Relaxed structures from a DFT study of Si on Hf's site near the interface of amorphous HfO2 on amorphous InGaZnO4

They can include metastable forms and reference structures, such as a clean host or a free molecule. Learned potentials proposed many of the starting structures, and made any amorphous part.

A periodic cell (Ga20Hf39In20O160SiZn20), relaxed in r2SCAN:
260
Lattice="11 0 0 0 11 0 0 0 26.3517" pbc="T T T"
In 1.58 9.425 0.03
O 6.001 8.382 0.127
O 5.238 0.051 0.444
O 4.405 5.612 0.417
O 3.316 8.261 0.589
Ga 0.782 4.18 0.702
O 10.292 5.437 0.792
Zn 5.248 1.994 1.002
In 9.022 2.448 1.03
O 0.061 7.953 1.14
O 7.779 9.735 1.397
Zn 6.949 7.497 1.601
O 7.162 5.421 1.725
In 4.706 9.515 1.724
O 0.744 10.316 1.8
In 1.912 1.059 1.935
O 1.803 5.401 1.882
In 9.751 9.523 1.898
Zn 7.259 0.483 2.064
O 0.942 2.923 2.145
In 3.624 6.56 2.129
O 3.736 2.144 2.232
O 6.828 2.461 2.157
Ga 8.985 5.558 2.247
O 8.725 7.453 2.378
Ga 0.687 6.797 2.454
O 9.183 0.927 2.713
O 9.222 3.741 2.762
O 5.308 7.752 2.76
O 3.205 10.456 2.846
Zn 2.89 3.768 2.88
Zn 6.189 4.146 2.929
O 2.006 7.845 3.116
O 4.496 4.851 3.446
O 5.883 10.853 3.367
O 10.486 5.978 3.622
Ga 1.622 9.617 3.573
Zn 4.251 0.904 3.734
Zn 8.203 2.404 3.948
In 0.11 3.909 3.859
O 10.346 9.298 3.947
O 1.221 0.596 4.095
In 9.117 7.603 4.545
In 10.194 0.377 4.608
O 2 4.035 4.622
O 7.664 5.984 4.553
In 5.778 7.167 4.722
Ga 6.826 10.376 4.856
O 6.738 3.259 4.973
O 3.678 6.814 4.956
O 7.272 8.646 4.979
O 10.182 2.645 5.216
O 8.17 0.656 5.275
O 3.728 1.713 5.393
O 2.073 9.43 5.439
In 3.664 4.803 5.555
Ga 7.253 4.787 5.881
In 2.017 0.608 6.101
Zn 5.407 2.146 6.085
Ga 3.002 8.003 6.132
O 5.947 0.083 6.327
O 5.636 5.579 6.319
O 9.913 7.522 6.489
O 10.962 10.742 6.508
O 4.757 8.458 6.727
Zn 0.395 8.798 6.784
Ga 10.621 3.054 6.968
Ga 7.729 0.961 7.117
O 0.065 4.773 7.429
O 8.336 4.871 7.377
O 1.819 7.431 7.403
Ga 4.867 10.126 7.486
O 0.994 1.924 7.613
O 3.279 4.481 7.583
Ga 9.745 6.098 7.595
O 6.466 2.255 7.69
Zn 5.57 6.949 7.722
O 3.135 10.721 7.721
O 9.186 2.158 7.786
Zn 1.743 5.605 8.087
O 8.462 10.579 8.082
In 10.399 0.39 8.46
O 7.209 7.253 8.689
O 0.589 9.537 8.841
In 7.792 3.469 8.932
O 5.758 10.414 9.041
Zn 2.03 2.272 9.162
O 4.513 6.435 9.249
Ga 4.2 4.526 9.261
O 10.249 6.682 9.329
In 7.559 9.177 9.271
Ga 2.37 9.992 9.27
Zn 5.494 1.38 9.449
O 3.938 2.663 9.55
O 6.096 4.468 10.001
O 3.649 8.902 9.996
O 2.395 5.394 10.096
Ga 10.894 8.335 10.081
O 2.147 0.465 10.293
O 7.169 1.953 10.28
O 10.085 0.933 10.425
Ga 3.153 7.135 10.53
O 9.036 3.97 10.57
In 6.323 6.585 10.56
O 9.272 9.036 10.614
Ga 9.632 5.696 10.781
O 1.339 2.755 10.938
O 1.399 7.913 11.067
O 6.483 8.766 11.092
Ga 4.914 9.828 11.118
O 5.056 0.656 11.314
In 8.301 0.639 11.374
Zn 0.647 0.615 11.571
In 3.389 1.834 11.576
Ga 1.708 4.408 11.625
O 8.18 6.431 11.62
Zn 6.737 3.317 11.708
O 0.012 5.224 11.893
O 4.535 6.743 11.863
O 3.501 3.919 12.119
In 9.87 3.22 12.426
In 8.588 8.447 12.567
O 0.284 9.956 12.572
O 4.223 9.401 12.795
O 7.932 2.166 12.888
Ga 4.45 5.235 12.883
Ga 1.067 8.335 12.964
O 8.068 10.498 13.043
O 6.173 4.528 13.118
O 10.79 1.563 13.199
O 2.647 1.014 13.328
O 10.399 7.484 13.341
O 2.026 6.711 13.445
Zn 5.525 8.265 13.516
O 1.198 3.921 13.57
Zn 7.76 5.776 13.668
O 7.219 7.616 13.845
O 9.406 4.598 13.954
Zn 10.298 10.729 13.975
Hf 0.239 5.723 14.105
Zn 3.287 10.327 14.165
Hf 1.443 2.135 14.467
Hf 7.443 0.978 14.642
O 4.263 5.541 14.707
O 1.845 8.868 14.751
O 5.671 2.273 15.068
Hf 2.989 7.152 15.278
O 4.713 8.237 15.344
Hf 5.671 4.253 15.392
O 9.001 10.909 15.403
O 0.688 0.338 15.531
O 7.358 5.194 15.604
O 8.45 2.37 15.733
O 6.116 10.843 15.733
O 2.897 2.653 15.831
O 1.651 5.657 15.816
O 0.105 2.828 15.919
O 10.199 6.036 15.873
O 3.373 10.761 16.053
Hf 9.184 4.29 16.162
Hf 4.531 1.291 16.523
Hf 10.03 1.183 16.605
Hf 1.29 9.748 16.727
Hf 5.852 9.063 16.799
O 7.528 8.061 16.983
O 2.375 7.862 17.147
O 10.779 8.285 17.137
O 5.41 4.316 17.327
Hf 0.566 6.43 17.414
Hf 1.769 3.396 17.457
O 10.861 4.366 17.656
O 10.481 10.617 17.843
O 8.29 4.659 17.918
O 5.074 7.433 17.907
O 5.867 1.483 18.036
Hf 6.743 6.153 18.17
Hf 9.054 8.765 18.216
O 9.306 1.972 18.325
O 3.482 2.324 18.251
O 2.276 10.281 18.33
O 2.09 5.199 18.534
O 5.1 9.94 18.537
O 1.019 1.987 18.575
O 7.952 10.407 18.589
Hf 3.521 8.529 19.007
Hf 5.248 3.24 19.141
Hf 9.779 3.764 19.279
O 10.554 6.257 19.278
O 8.093 7.227 19.274
Hf 6.31 0.278 19.749
Hf 9.663 0.416 19.693
Hf 2.544 0.875 19.654
O 5.815 5.345 19.689
O 1.639 7.853 19.737
O 9.958 9.085 20.087
O 6.854 2.519 20.177
Hf 1.363 5.831 20.343
O 4.557 1.256 20.356
O 8.559 4.771 20.47
O 0.534 0.213 20.578
O 4.246 7.621 20.641
O 2.948 9.955 20.641
O 0.349 4.126 20.662
O 9.658 2.23 20.8
O 4.216 3.828 20.768
Hf 9.263 6.613 20.915
O 8.093 0.17 20.977
Hf 0.827 9.185 21.133
O 2.29 2.144 21.241
O 5.975 9.887 21.444
Hf 4.65 5.722 21.561
Hf 0.408 2.297 21.848
Hf 7.569 3.534 21.782
O 0.129 7.01 21.777
O 2.546 5.883 21.929
O 8.016 7.801 21.933
Hf 4.101 2.329 22.279
O 6.486 5.193 22.27
Hf 4.137 9.199 22.254
Hf 7.805 9.741 22.387
O 2.114 8.596 22.614
O 4.008 0.221 22.822
O 8.905 5.419 22.84
O 6.124 2.424 22.853
O 10.186 9.561 22.893
O 5.008 7.347 23.071
O 0.889 0.92 23.189
O 4.118 4.256 23.185
O 8.617 2.81 23.375
Hf 1.499 6.857 23.469
O 0.288 3.353 23.564
Hf 7.238 6.664 23.557
O 8.521 10.984 24.043
O 7.064 8.73 24.071
O 3.249 2.116 24.278
Hf 9.641 4.327 24.408
Si 9.966 10.197 24.387
O 6.11 0.285 24.502
O 3.953 9.274 24.503
Hf 7.172 2.034 24.621
O 0.09 5.799 24.575
O 2.967 6.218 24.688
Hf 4.12 0.251 24.836
Hf 1.145 1.816 24.879
O 5.888 5.855 24.869
O 0.784 8.194 24.924
Hf 3.854 4.276 25.131
O 8.504 6.341 25.173
Hf 4.539 7.393 25.262
O 10.989 0.012 25.351
O 9.31 9.11 25.537
O 5.505 3.013 25.697
O 8.125 3.64 25.736
Hf 7.228 9.982 25.722
Hf 10.217 7.158 25.798
O 2.113 3.618 25.922
O 10.636 2.881 26.059
O 2.415 0.454 26.161
O 7.862 0.995 26.342
Zn 6.641 4.848 26.317

A periodic cell (Ga20Hf39In20O160SiZn20, charge -1, net moment 1 μB), relaxed in r2SCAN:
260
Lattice="11 0 0 0 11 0 0 0 26.3517" pbc="T T T"
In 1.583 9.455 0.004
O 6.038 8.381 0.149
O 5.259 0.073 0.408
O 4.39 5.684 0.414
O 3.344 8.314 0.591
Ga 0.81 4.207 0.71
O 10.281 5.406 0.786
Zn 5.219 2.003 0.991
In 8.995 2.474 1.05
O 0.191 7.88 1.171
O 7.648 9.807 1.597
Zn 6.984 7.609 1.702
In 4.742 9.578 1.74
O 7.203 5.493 1.756
In 9.726 9.455 1.813
O 0.716 10.329 1.763
In 1.9 1.071 1.94
O 1.847 5.395 1.893
O 6.82 2.506 2.034
O 0.913 2.929 2.12
Zn 7.251 0.572 2.193
O 3.727 2.171 2.238
In 3.661 6.605 2.162
Ga 9.025 5.591 2.304
O 8.78 7.486 2.408
Ga 0.759 6.791 2.524
O 9.165 1.029 2.765
O 9.224 3.775 2.78
O 5.316 7.815 2.799
O 3.187 10.48 2.831
Zn 2.929 3.809 2.875
Zn 6.224 4.153 2.893
O 2.07 7.856 3.165
O 4.542 4.889 3.424
O 5.828 10.922 3.433
Ga 1.602 9.63 3.566
O 10.524 5.983 3.651
Zn 4.192 0.94 3.767
In 0.137 3.901 3.864
O 10.395 9.302 3.903
O 1.214 0.616 4.09
Zn 8.319 2.461 4.063
In 10.19 0.348 4.598
O 2.029 4.055 4.607
O 7.697 6.018 4.558
In 9.142 7.648 4.571
In 5.792 7.186 4.753
O 6.763 3.276 4.947
Ga 6.809 10.399 4.881
O 3.695 6.797 4.987
O 7.285 8.675 4.988
O 10.176 2.667 5.229
O 8.179 0.65 5.306
O 3.708 1.753 5.429
O 2.077 9.449 5.439
In 3.704 4.777 5.567
Ga 7.278 4.803 5.871
In 2.004 0.624 6.113
Zn 5.41 2.172 6.085
Ga 3.006 8.015 6.125
O 5.664 5.583 6.334
O 5.945 0.105 6.363
O 9.927 7.558 6.51
O 10.958 10.757 6.515
O 4.763 8.474 6.732
Zn 0.414 8.825 6.809
Ga 10.615 3.08 6.986
Ga 7.727 0.977 7.138
O 0.08 4.798 7.427
O 8.355 4.888 7.374
O 1.835 7.463 7.423
Ga 4.859 10.138 7.506
O 0.983 1.941 7.634
O 3.285 4.495 7.6
Ga 9.757 6.119 7.599
O 6.463 2.281 7.696
Zn 5.57 6.96 7.729
O 3.128 10.735 7.736
O 9.182 2.18 7.8
Zn 1.757 5.629 8.078
O 8.461 10.604 8.117
In 10.398 0.42 8.479
O 7.213 7.261 8.7
In 7.784 3.501 8.931
O 0.586 9.564 8.864
O 5.744 10.42 9.073
Zn 2.03 2.285 9.176
Ga 4.197 4.538 9.273
O 4.516 6.454 9.264
O 10.259 6.698 9.338
In 7.565 9.184 9.285
Ga 2.37 10.004 9.282
Zn 5.492 1.398 9.445
O 3.933 2.67 9.569
O 6.084 4.48 10.026
O 3.649 8.913 10.008
O 2.405 5.404 10.115
Ga 10.896 8.347 10.091
O 2.159 0.472 10.321
O 7.164 1.979 10.278
O 10.069 0.964 10.457
Ga 3.157 7.149 10.54
O 9.053 3.982 10.558
In 6.327 6.592 10.564
O 9.275 9.042 10.638
Ga 9.643 5.706 10.781
O 1.326 2.757 10.959
O 1.403 7.925 11.079
O 6.488 8.769 11.117
Ga 4.924 9.85 11.108
O 5.087 0.677 11.342
In 8.255 0.615 11.352
Zn 0.639 0.626 11.574
In 3.399 1.833 11.588
Ga 1.711 4.413 11.63
O 8.184 6.425 11.632
Zn 6.706 3.303 11.713
O 0.018 5.233 11.902
O 4.542 6.755 11.888
O 3.501 3.917 12.133
In 9.857 3.198 12.39
In 8.579 8.442 12.575
O 0.303 9.977 12.59
O 4.222 9.415 12.786
O 7.915 2.154 12.888
Ga 4.449 5.234 12.886
Ga 1.068 8.348 12.964
O 6.166 4.516 13.134
O 8.102 10.502 13.067
O 10.784 1.575 13.23
O 10.403 7.496 13.348
O 2.664 1.029 13.353
O 2.026 6.72 13.449
Zn 5.511 8.241 13.475
O 1.212 3.933 13.586
Zn 7.756 5.768 13.648
O 9.41 4.584 13.946
O 7.207 7.607 13.85
Zn 10.255 10.735 13.956
Hf 0.237 5.728 14.093
Zn 3.291 10.33 14.159
Hf 1.437 2.144 14.463
Hf 7.44 0.983 14.637
O 4.255 5.533 14.715
O 1.852 8.876 14.753
O 5.665 2.272 15.074
Hf 2.988 7.151 15.273
O 4.714 8.228 15.326
Hf 5.666 4.252 15.391
O 8.987 10.906 15.424
O 0.685 0.341 15.545
O 7.353 5.194 15.593
O 8.452 2.375 15.726
O 6.108 10.849 15.731
O 2.892 2.652 15.845
O 1.644 5.664 15.815
O 0.115 2.824 15.941
O 10.192 6.048 15.86
Hf 9.179 4.3 16.132
O 3.378 10.748 16.059
Hf 4.518 1.294 16.523
Hf 10.022 1.181 16.601
Hf 1.304 9.754 16.714
Hf 5.842 9.069 16.77
O 7.521 8.086 16.962
O 2.385 7.872 17.139
O 10.782 8.306 17.109
O 5.405 4.312 17.333
Hf 0.56 6.446 17.4
Hf 1.75 3.401 17.461
O 10.843 4.383 17.642
O 8.271 4.67 17.898
O 5.069 7.434 17.903
O 10.475 10.632 17.859
O 5.853 1.485 18.04
Hf 6.72 6.159 18.18
Hf 9.054 8.789 18.189
O 9.3 1.986 18.321
O 3.464 2.317 18.255
O 2.276 10.294 18.335
O 2.08 5.193 18.522
O 5.117 9.939 18.537
O 1.01 2.031 18.645
O 7.96 10.434 18.602
Hf 3.542 8.533 19.007
Hf 5.224 3.237 19.145
Hf 9.723 3.811 19.236
O 10.541 6.276 19.248
O 8.065 7.252 19.255
Hf 6.311 0.281 19.748
Hf 9.657 0.439 19.698
Hf 2.523 0.872 19.661
O 5.785 5.342 19.695
O 1.663 7.834 19.69
O 9.977 9.017 20.036
O 6.85 2.532 20.162
Hf 1.377 5.878 20.328
O 4.542 1.272 20.353
O 8.535 4.825 20.456
O 0.525 0.202 20.564
O 0.315 4.184 20.628
O 4.248 7.613 20.645
O 2.953 9.957 20.642
O 9.617 2.293 20.786
O 4.164 3.828 20.77
Hf 9.263 6.677 20.886
O 8.109 0.153 20.998
Hf 0.827 9.178 21.097
O 2.239 2.047 21.344
O 5.958 9.894 21.437
Hf 4.639 5.721 21.571
O 0.144 7.006 21.747
Hf 0.37 2.486 21.786
Hf 7.584 3.544 21.775
O 2.546 5.871 21.924
O 8.021 7.852 21.941
Hf 4.104 2.33 22.275
O 6.478 5.193 22.265
Hf 4.12 9.209 22.279
Hf 7.707 9.772 22.459
O 2.129 8.591 22.608
O 10.43 9.561 22.72
O 4.089 0.221 22.821
O 6.14 2.405 22.814
O 8.911 5.439 22.821
O 5.058 7.389 23.084
O 0.153 1.028 23.22
O 4.13 4.235 23.219
O 8.622 2.837 23.38
O 0.39 3.448 23.531
Hf 7.25 6.662 23.544
Hf 1.481 6.857 23.488
Si 10.355 10.726 23.84
O 8.726 10.947 23.956
O 3.035 1.996 24.112
O 7.191 8.675 24.151
O 6.25 0.168 24.419
Hf 9.643 4.355 24.416
O 3.964 9.331 24.529
Hf 7.16 2.003 24.616
O 0.066 5.811 24.561
O 3.002 6.26 24.661
Hf 4.205 0.308 24.852
Hf 1.158 1.876 24.917
O 5.87 5.822 24.865
O 0.791 8.15 24.95
Hf 3.927 4.363 25.175
O 8.5 6.232 25.185
Hf 4.557 7.451 25.302
O 0.169 10.88 25.26
O 5.344 2.751 25.527
O 8.093 3.614 25.741
Hf 7.379 9.942 25.822
O 2.156 3.626 25.914
Hf 10.226 7.188 25.87
O 10.657 2.881 26.027
O 9.179 8.934 26.054
O 2.458 0.546 26.173
O 7.96 0.967 26.282
Zn 6.976 5.147 26.264

A periodic cell (Ga20Hf39In20O160SiZn20), relaxed in r2SCAN:
260
Lattice="11 0 0 0 11 0 0 0 26.3517" pbc="T T T"
O 7.856 1.003 0.049
O 5.98 8.476 0.109
In 1.617 9.405 0.201
O 4.316 5.745 0.401
O 5.009 0.187 0.545
O 3.346 8.323 0.642
Ga 0.769 4.237 0.747
O 10.273 5.496 0.757
Zn 5.149 2.088 1.019
In 9.018 2.467 1.024
O 0.234 7.903 1.026
O 7.144 5.479 1.644
Zn 6.937 7.564 1.571
O 7.57 9.805 1.575
In 9.643 9.522 1.795
In 4.751 9.601 1.803
O 0.644 10.343 1.834
O 1.801 5.407 1.92
In 1.849 1.084 1.999
Zn 7.168 0.594 2.103
O 6.773 2.543 2.152
O 0.865 2.948 2.163
Ga 8.958 5.593 2.199
In 3.605 6.629 2.167
O 3.65 2.196 2.299
O 8.748 7.491 2.318
Ga 0.676 6.809 2.452
O 9.123 1.022 2.745
O 9.187 3.797 2.736
O 5.309 7.791 2.769
Zn 2.854 3.827 2.916
Zn 6.16 4.237 2.869
O 3.127 10.466 2.877
O 1.968 7.87 3.14
O 4.481 4.914 3.446
O 5.794 10.93 3.44
O 10.457 6.014 3.605
Ga 1.534 9.633 3.601
Zn 4.157 0.944 3.776
Zn 8.161 2.464 3.94
In 0.065 3.946 3.875
O 10.304 9.32 3.897
O 1.165 0.63 4.126
O 7.639 6.01 4.525
In 9.095 7.636 4.519
In 10.132 0.393 4.591
O 1.959 4.096 4.649
In 5.757 7.198 4.73
Ga 6.789 10.403 4.871
O 6.713 3.276 5
O 3.653 6.848 4.96
O 7.251 8.674 4.983
O 10.133 2.69 5.225
O 8.136 0.668 5.297
O 3.675 1.748 5.45
O 2.003 9.438 5.466
In 3.645 4.835 5.566
Ga 7.235 4.816 5.868
In 1.966 0.625 6.123
Zn 5.379 2.165 6.095
Ga 2.969 8.025 6.144
O 5.621 5.613 6.315
O 5.923 0.101 6.361
O 9.889 7.537 6.475
O 10.906 10.763 6.508
O 4.726 8.478 6.738
Zn 0.361 8.817 6.785
Ga 10.589 3.078 6.974
Ga 7.699 0.979 7.129
O 0.042 4.79 7.448
O 8.317 4.893 7.367
O 1.797 7.445 7.424
Ga 4.837 10.143 7.502
O 0.958 1.942 7.63
O 3.268 4.505 7.592
Ga 9.724 6.12 7.592
O 6.435 2.271 7.709
Zn 5.546 6.97 7.728
O 3.101 10.724 7.726
O 9.159 2.177 7.795
Zn 1.724 5.617 8.094
O 8.427 10.61 8.121
In 10.373 0.411 8.463
O 7.197 7.257 8.684
O 0.563 9.553 8.846
In 7.774 3.487 8.926
O 5.724 10.411 9.067
Zn 2.011 2.282 9.17
Ga 4.185 4.535 9.269
O 4.508 6.444 9.262
O 10.229 6.695 9.332
In 7.54 9.178 9.275
Ga 2.347 9.99 9.275
Zn 5.487 1.395 9.452
O 3.921 2.671 9.551
O 6.084 4.473 10.012
O 3.626 8.902 10.002
O 2.397 5.394 10.113
Ga 10.877 8.345 10.082
O 2.143 0.47 10.296
O 7.166 1.962 10.277
O 10.083 0.952 10.433
Ga 3.15 7.136 10.541
O 9.015 3.977 10.577
In 6.324 6.583 10.559
O 9.255 9.048 10.619
Ga 9.627 5.696 10.783
O 1.332 2.762 10.953
O 1.383 7.901 11.062
O 6.467 8.754 11.094
Ga 4.909 9.84 11.098
O 5.061 0.666 11.321
In 8.292 0.633 11.354
Zn 0.645 0.61 11.568
In 3.388 1.833 11.573
Ga 1.712 4.413 11.642
O 8.18 6.436 11.627
Zn 6.763 3.323 11.707
O 0.002 5.214 11.9
O 4.542 6.735 11.881
O 3.506 3.909 12.134
In 9.881 3.211 12.417
O 0.278 9.933 12.546
In 8.587 8.443 12.571
O 4.224 9.398 12.777
O 7.949 2.157 12.878
Ga 4.475 5.213 12.886
Ga 1.067 8.316 12.954
O 8.026 10.489 13.017
O 6.2 4.518 13.137
O 10.797 1.551 13.201
O 2.654 0.995 13.32
O 2.025 6.681 13.425
O 10.399 7.478 13.363
Zn 5.529 8.245 13.468
O 1.197 3.913 13.578
Zn 7.776 5.776 13.702
O 7.223 7.611 13.857
O 9.409 4.583 13.969
Zn 10.325 10.707 13.962
Hf 0.236 5.713 14.115
Zn 3.302 10.315 14.157
Hf 1.458 2.12 14.455
Hf 7.448 0.952 14.607
O 4.28 5.504 14.714
O 1.866 8.847 14.721
O 5.687 2.243 15.057
Hf 3.014 7.128 15.244
O 4.737 8.21 15.317
Hf 5.691 4.221 15.397
O 9.002 10.863 15.363
O 0.707 0.306 15.501
O 8.464 2.336 15.706
O 7.372 5.176 15.658
O 6.126 10.812 15.716
O 2.916 2.611 15.826
O 1.672 5.643 15.806
O 0.12 2.785 15.919
O 10.222 5.994 15.905
O 3.375 10.73 16.057
Hf 9.217 4.243 16.177
Hf 4.569 1.246 16.518
Hf 10.034 1.137 16.557
Hf 1.335 9.72 16.701
Hf 5.906 9.014 16.753
O 7.574 7.998 16.928
O 2.439 7.833 17.109
O 10.838 8.234 17.13
O 5.423 4.255 17.333
Hf 0.63 6.389 17.424
Hf 1.796 3.33 17.456
O 10.909 4.313 17.658
O 10.521 10.575 17.784
O 8.335 4.583 17.944
O 5.14 7.375 17.88
O 5.899 1.448 18.034
Hf 6.79 6.074 18.145
Hf 9.077 8.716 18.148
O 3.512 2.26 18.243
O 9.348 1.931 18.288
O 2.275 10.226 18.344
O 2.143 5.115 18.538
O 5.152 9.892 18.496
O 7.989 10.357 18.529
O 1.063 1.948 18.616
Hf 3.619 8.463 18.967
Hf 5.267 3.19 19.159
O 8.149 7.17 19.231
Hf 9.84 3.707 19.289
O 10.617 6.134 19.304
Hf 9.722 0.353 19.627
Hf 2.616 0.831 19.644
O 1.726 7.73 19.633
Hf 6.361 0.229 19.749
O 5.881 5.271 19.692
O 10.034 9.024 19.988
O 6.891 2.498 20.181
Hf 1.389 5.715 20.337
O 4.604 1.252 20.355
O 8.652 4.726 20.501
O 0.593 0.157 20.571
O 4.303 7.562 20.615
O 3.055 9.902 20.577
O 9.765 2.128 20.743
O 0.438 3.993 20.731
O 4.205 3.817 20.787
O 8.155 0.127 20.896
Hf 9.28 6.624 20.919
Hf 0.928 9.1 20.92
O 2.318 2.015 21.312
O 6.03 9.919 21.455
Hf 4.666 5.718 21.572
O 0.177 7.044 21.701
Hf 0.437 2.146 21.835
Hf 7.527 3.583 21.769
O 8.074 7.835 21.937
O 2.544 5.907 21.953
Hf 4.13 2.322 22.334
O 6.495 5.24 22.282
Hf 4.224 9.251 22.252
O 2.114 8.677 22.533
Hf 7.96 9.831 22.458
O 4.046 0.235 22.836
O 8.938 5.501 22.83
O 10.158 9.691 22.774
O 6.148 2.419 22.868
O 5.049 7.4 23.07
O 4.121 4.276 23.22
O 0.9 0.55 23.306
O 8.686 2.89 23.262
Hf 1.542 6.959 23.381
O 0.318 3.186 23.564
Hf 7.245 6.729 23.559
O 8.291 0.165 23.95
Si 10.985 10.316 24.035
O 7.184 8.751 24.101
O 3.172 2.097 24.278
Hf 9.651 4.373 24.367
Hf 7.319 1.87 24.518
O 0.087 6.014 24.493
O 3.887 9.282 24.495
O 5.997 0.323 24.668
O 2.914 6.348 24.677
O 0.617 8.818 24.719
Hf 4.055 0.248 24.902
O 5.888 5.919 24.89
Hf 1.126 1.88 25.007
Hf 3.847 4.357 25.176
O 8.502 6.267 25.181
Hf 4.548 7.449 25.301
O 10.801 0.209 25.391
O 8.162 3.586 25.634
O 5.417 3.167 25.791
Hf 10.118 7.251 25.794
Hf 7.33 10 25.767
O 2.1 3.644 25.957
O 9.134 8.998 26.032
O 10.65 2.971 26.08
O 2.307 0.478 26.205
Zn 6.685 4.783 26.24
